Relaxed structures: I4/m Ga2Te5(100) on R-3m GaGeTe(0001)

1 cell of Ga2Te5(100) on 4 of GaGeTe(0001), with [001] along [10-10]; the film is strained by +2.3% and +1.1% in the plane and −0.8% along its normal. The learned potential PET-MAD placed the film on the substrate, for up to three pairs of terminations. DFT then relaxed up to 6 Å on each side of the interface, with the rest of the substrate held and the rest of the film rigid, and the same atoms of each slab alone.

The interface (28 Ga, 16 Ge and 46 Te atoms), relaxed in r2SCAN+rVV10:
90
Lattice="0 7.0215 0 -8.1077 0 0 0 0 60.48" pbc="T T F"
Te -8.1 0.002 7.345
Te -4.046 0.002 7.345
Te -6.073 3.513 7.345
Te -2.019 3.513 7.345
Ga -6.074 1.173 8.601
Ga -2.021 1.173 8.601
Ga -8.101 4.684 8.601
Ga -4.047 4.684 8.601
Ge -6.08 1.17 11.025
Ge -2.026 1.17 11.025
Ge -8.107 4.681 11.025
Ge -4.053 4.681 11.025
Ge -4.054 2.341 11.837
Ge 0 2.341 11.837
Ge -6.081 5.851 11.837
Ge -2.027 5.851 11.837
Ga -4.054 2.341 14.261
Ga 0 2.341 14.261
Ga -6.081 5.851 14.261
Ga -2.027 5.851 14.261
Te -4.054 0 15.521
Te 0 0 15.521
Te -6.081 3.511 15.521
Te -2.027 3.511 15.521
Te -4.054 2.341 19.087
Te 0 2.341 19.087
Te -6.081 5.851 19.087
Te -2.027 5.851 19.087
Ga -4.054 0 20.347
Ga 0 0 20.347
Ga -6.081 3.511 20.347
Ga -2.027 3.511 20.347
Ge -4.054 0 22.771
Ge 0 0 22.771
Ge -6.081 3.511 22.771
Ge -2.027 3.511 22.771
Ge -6.079 1.161 23.562
Ge -2.027 1.167 23.566
Ge -4.053 4.678 23.571
Ge -0.003 4.672 23.569
Ga -6.067 1.166 25.983
Ga -2.024 1.179 25.989
Ga -4.061 4.69 25.999
Ga -0.016 4.674 25.997
Te -8.088 2.318 27.245
Te -4.054 2.35 27.246
Te -6.104 5.839 27.248
Te -2.033 5.87 27.255
Te -4.36 0.206 30.502
Te -1.518 3.718 30.462
Ga -2.892 1.999 31.82
Ga -2.909 5.421 31.818
Te -6.946 0.201 32.025
Te -4.475 3.705 33.161
Te -1.642 0.196 33.364
Te -0.359 3.699 34.344
Te -5.604 0.196 34.441
Ga -7.107 1.953 35.819
Te -3.06 3.708 35.796
Ga -7.136 5.469 35.8
Te -0.505 0.206 37.143
Te -5.75 3.731 37.259
Te -4.433 0.182 38.327
Te -1.582 3.707 38.446
Te -7.114 0.197 39.774
Ga -3.082 1.958 39.777
Ga -3.053 5.463 39.797
Te -4.559 3.717 41.12
Te -1.697 0.22 41.237
Te -0.379 3.692 42.305
Te -5.636 0.197 42.424
Ga -7.107 1.953 43.774
Te -3.06 3.708 43.751
Ga -7.136 5.469 43.755
Te -0.505 0.206 45.098
Te -5.75 3.731 45.214
Te -4.433 0.182 46.282
Te -1.582 3.707 46.401
Te -7.114 0.197 47.729
Ga -3.082 1.958 47.733
Ga -3.053 5.463 47.752
Te -4.62 3.717 49.067
Te -1.721 0.214 49.192
Te -0.434 3.715 50.205
Te -5.732 0.201 50.38
Te -3.266 3.715 51.488
Ga -7.288 1.909 51.748
Ga -7.29 5.518 51.75
Te -5.824 3.715 53.049
Te -0.498 0.204 53.168

The strained slab of I4/m Ga2Te5(100) alone (12 Ga and 30 Te atoms), relaxed in r2SCAN+rVV10:
42
Lattice="0 7.0215 0 -8.1077 0 0 0 0 35.84" pbc="T T F"
Te -1.567 3.709 6.528
Te -4.378 0.198 6.621
Ga -2.904 2.003 7.931
Ga -2.904 5.413 7.931
Te -6.909 0.203 8.194
Te -4.46 3.708 9.303
Te -1.656 0.197 9.477
Te -0.359 3.697 10.49
Te -5.581 0.194 10.616
Te -3.06 3.707 11.942
Ga -7.135 5.467 11.946
Ga -7.107 1.951 11.965
Te -0.504 0.205 13.289
Te -5.75 3.729 13.405
Te -4.432 0.18 14.473
Te -1.581 3.706 14.592
Te -7.113 0.196 15.92
Ga -3.081 1.957 15.924
Ga -3.053 5.462 15.943
Te -4.558 3.715 17.267
Te -1.696 0.218 17.383
Te -0.378 3.691 18.451
Te -5.635 0.195 18.57
Ga -7.107 1.951 19.92
Te -3.06 3.707 19.898
Ga -7.135 5.467 19.901
Te -0.504 0.205 21.244
Te -5.75 3.729 21.361
Te -4.432 0.18 22.428
Te -1.581 3.706 22.547
Te -7.113 0.196 23.875
Ga -3.081 1.957 23.879
Ga -3.053 5.462 23.898
Te -4.619 3.715 25.213
Te -1.72 0.212 25.338
Te -0.433 3.713 26.352
Te -5.731 0.2 26.526
Te -3.265 3.713 27.634
Ga -7.287 1.908 27.895
Ga -7.29 5.516 27.896
Te -5.823 3.713 29.195
Te -0.497 0.203 29.314
